Relaxed structures: Fm-3m TiC(100) on P2/c MgWO4(010)

5 cells of TiC(100) on 2 of MgWO4(010), with [031] along [101]; the film is strained by +1.5% and −3.7% in the plane and +0.7% along its normal. The learned potential PET-MAD placed the film on the substrate, for up to three pairs of terminations. DFT then relaxed up to 6 Å on each side of the interface, with the rest of the substrate held and the rest of the film rigid, and the same atoms of each slab alone.

The interface (30 C, 16 Mg, 64 O, 30 Ti and 16 W atoms), relaxed in r2SCAN+rVV10:
156
Lattice="-4.6205 4.9075 0 -4.6955 -4.9075 0 0 0 48" pbc="T T F"
O -5.886 -2.111 6.833
O -8.118 -0.33 6.829
O -3.46 -0.33 6.829
O -5.849 2.796 6.833
Mg -4.693 -3.674 7.378
Mg -4.655 1.234 7.378
W -7.005 -1.221 7.892
W -2.347 -1.221 7.892
O -3.384 -2.715 8.413
O -5.963 0.274 8.412
O -1.305 0.274 8.412
O -3.346 2.193 8.413
O -5.982 -2.169 9.596
O -8.016 -0.278 9.592
O -3.358 -0.278 9.592
O -5.944 2.739 9.596
W -6.977 1.23 10.063
W -2.319 1.23 10.063
Mg -4.667 -1.226 10.855
Mg -4.63 3.682 10.855
O -3.549 -2.929 11.164
O -5.79 0.476 11.165
O -1.132 0.475 11.165
O -3.512 1.978 11.164
O -5.8 -1.972 12.524
O -8.193 -0.482 12.524
O -3.535 -0.482 12.524
O -5.762 2.936 12.524
Mg -4.686 -3.681 12.801
Mg -4.649 1.227 12.801
W -6.996 -1.227 13.633
W -2.338 -1.227 13.633
O -3.364 -2.771 14.06
O -5.971 0.318 14.06
O -1.313 0.318 14.06
O -3.327 2.136 14.06
O -5.989 -2.136 15.271
O -8.003 -0.318 15.271
O -3.345 -0.318 15.271
O -5.952 2.771 15.271
W -6.978 1.227 15.699
W -2.32 1.227 15.699
Mg -4.667 -1.227 16.53
Mg -4.63 3.681 16.53
O -3.554 -2.936 16.808
O -5.781 0.482 16.808
O -1.123 0.482 16.808
O -3.516 1.972 16.808
O -5.8 -1.972 18.175
O -8.193 -0.482 18.175
O -3.535 -0.482 18.175
O -5.762 2.936 18.175
Mg -4.686 -3.681 18.452
Mg -4.649 1.227 18.452
W -6.996 -1.227 19.284
W -2.338 -1.227 19.284
O -3.364 -2.771 19.712
O -5.971 0.318 19.712
O -1.313 0.318 19.712
O -3.327 2.136 19.712
O -5.989 -2.136 20.922
O -8.003 -0.318 20.922
O -3.345 -0.318 20.922
O -5.952 2.771 20.922
W -6.978 1.227 21.35
W -2.32 1.227 21.35
Mg -4.667 -1.227 22.182
Mg -4.63 3.681 22.182
O -3.554 -2.936 22.459
O -5.781 0.482 22.459
O -1.123 0.482 22.459
O -3.516 1.972 22.459
O -3.545 -0.48 23.798
O -5.752 2.934 23.798
O -5.819 -1.976 23.89
O -8.173 -0.477 23.89
Mg -4.686 -3.68 24.03
Mg -4.648 1.227 24.202
W -2.338 -1.226 24.901
W -6.996 -1.226 25.008
O -3.413 -2.775 25.302
O -1.263 0.322 25.302
O -5.974 0.281 25.49
O -3.322 2.174 25.49
O -3.288 -0.321 26.469
O -6.009 2.775 26.469
O -5.974 -2.126 26.735
O -8.019 -0.327 26.735
W -2.039 1.081 27.017
W -7.258 1.374 27.017
Mg -4.78 -0.734 27.727
Mg -4.517 3.189 27.727
O -3.719 -2.59 28.053
O -0.957 0.138 28.053
O -5.962 0.946 28.183
O -3.335 1.508 28.183
C -5.095 -0.304 30.309
C -4.2 2.762 30.308
C -6.081 -3.159 30.408
Ti -4.191 -2.227 30.42
C -2.338 -1.225 30.352
Ti -0.484 -0.223 30.42
C -7.91 0.71 30.409
Ti -3.246 0.764 30.4
Ti -6.049 1.694 30.4
Ti -6.995 -1.225 30.505
C -4.201 -2.209 32.545
C -6.995 -1.225 32.549
C -0.474 -0.241 32.545
C -3.261 0.743 32.524
C -6.034 1.715 32.524
Ti -6.077 -3.19 32.569
Ti -2.337 -1.225 32.559
Ti -5.11 -0.241 32.567
Ti -7.914 0.741 32.569
Ti -4.186 2.699 32.567
C -6.081 -3.187 34.718
Ti -4.206 -2.205 34.719
Ti -6.995 -1.225 34.726
C -2.337 -1.224 34.711
C -5.124 -0.243 34.708
Ti -0.469 -0.245 34.719
C -7.91 0.738 34.718
Ti -3.253 0.741 34.726
Ti -6.042 1.717 34.726
C -4.172 2.702 34.708
Ti -6.079 -3.186 36.887
C -4.208 -2.207 36.897
C -6.995 -1.226 36.897
Ti -2.338 -1.223 36.887
Ti -5.125 -0.242 36.887
C -0.467 -0.244 36.897
Ti -7.912 0.74 36.887
C -3.254 0.737 36.897
C -6.041 1.719 36.897
Ti -4.171 2.703 36.887
Ti -4.209 -2.205 39.041
Ti -6.997 -1.224 39.041
Ti -0.468 -0.242 39.041
Ti -3.255 0.739 39.041
Ti -6.043 1.721 39.041
C -6.08 -3.188 39.061
C -2.339 -1.225 39.061
C -5.126 -0.244 39.061
C -7.914 0.738 39.061
C -4.172 2.701 39.061
Ti -6.081 -3.187 41.143
Ti -2.339 -1.224 41.143
Ti -5.127 -0.242 41.143
Ti -7.914 0.739 41.143
Ti -4.173 2.702 41.143
C -4.209 -2.206 41.249
C -6.997 -1.224 41.249
C -0.468 -0.243 41.249
C -3.255 0.739 41.249
C -6.043 1.72 41.249

The strained slab of Fm-3m TiC(100) alone (30 C and 30 Ti atoms), relaxed in r2SCAN+rVV10:
60
Lattice="-4.6205 4.9075 0 -4.6955 -4.9075 0 0 0 24" pbc="T T F"
C -6.077 -3.188 6.541
C -2.336 -1.224 6.541
C -5.123 -0.243 6.541
C -7.91 0.738 6.541
C -4.169 2.701 6.541
Ti -4.206 -2.206 6.649
Ti -6.994 -1.225 6.649
Ti -0.465 -0.243 6.649
Ti -3.252 0.738 6.649
Ti -6.04 1.72 6.649
C -4.206 -2.206 8.735
C -6.993 -1.225 8.735
C -0.465 -0.243 8.735
C -3.252 0.738 8.735
C -6.039 1.72 8.735
Ti -6.077 -3.188 8.77
Ti -2.335 -1.225 8.77
Ti -5.123 -0.243 8.77
Ti -7.91 0.738 8.77
Ti -4.169 2.701 8.77
C -6.077 -3.188 10.906
Ti -4.206 -2.207 10.923
Ti -6.993 -1.225 10.923
C -2.335 -1.225 10.906
C -5.122 -0.243 10.906
Ti -0.464 -0.244 10.923
C -7.91 0.738 10.906
Ti -3.252 0.738 10.923
Ti -6.039 1.719 10.923
C -4.168 2.701 10.906
Ti -6.076 -3.187 13.082
C -4.205 -2.208 13.092
C -6.993 -1.227 13.092
Ti -2.335 -1.224 13.082
Ti -5.122 -0.243 13.082
C -0.464 -0.245 13.092
Ti -7.91 0.739 13.082
C -3.251 0.736 13.092
C -6.039 1.718 13.092
Ti -4.168 2.702 13.082
Ti -4.207 -2.206 15.236
Ti -6.994 -1.224 15.236
Ti -0.465 -0.243 15.236
Ti -3.253 0.738 15.236
Ti -6.04 1.72 15.236
C -6.078 -3.189 15.256
C -2.336 -1.226 15.256
C -5.124 -0.244 15.256
C -7.911 0.737 15.256
C -4.17 2.7 15.256
Ti -6.078 -3.187 17.338
Ti -2.337 -1.224 17.338
Ti -5.124 -0.243 17.338
Ti -7.911 0.739 17.338
Ti -4.17 2.702 17.338
C -4.207 -2.207 17.444
C -6.994 -1.225 17.444
C -0.465 -0.244 17.444
C -3.253 0.738 17.444
C -6.04 1.719 17.444
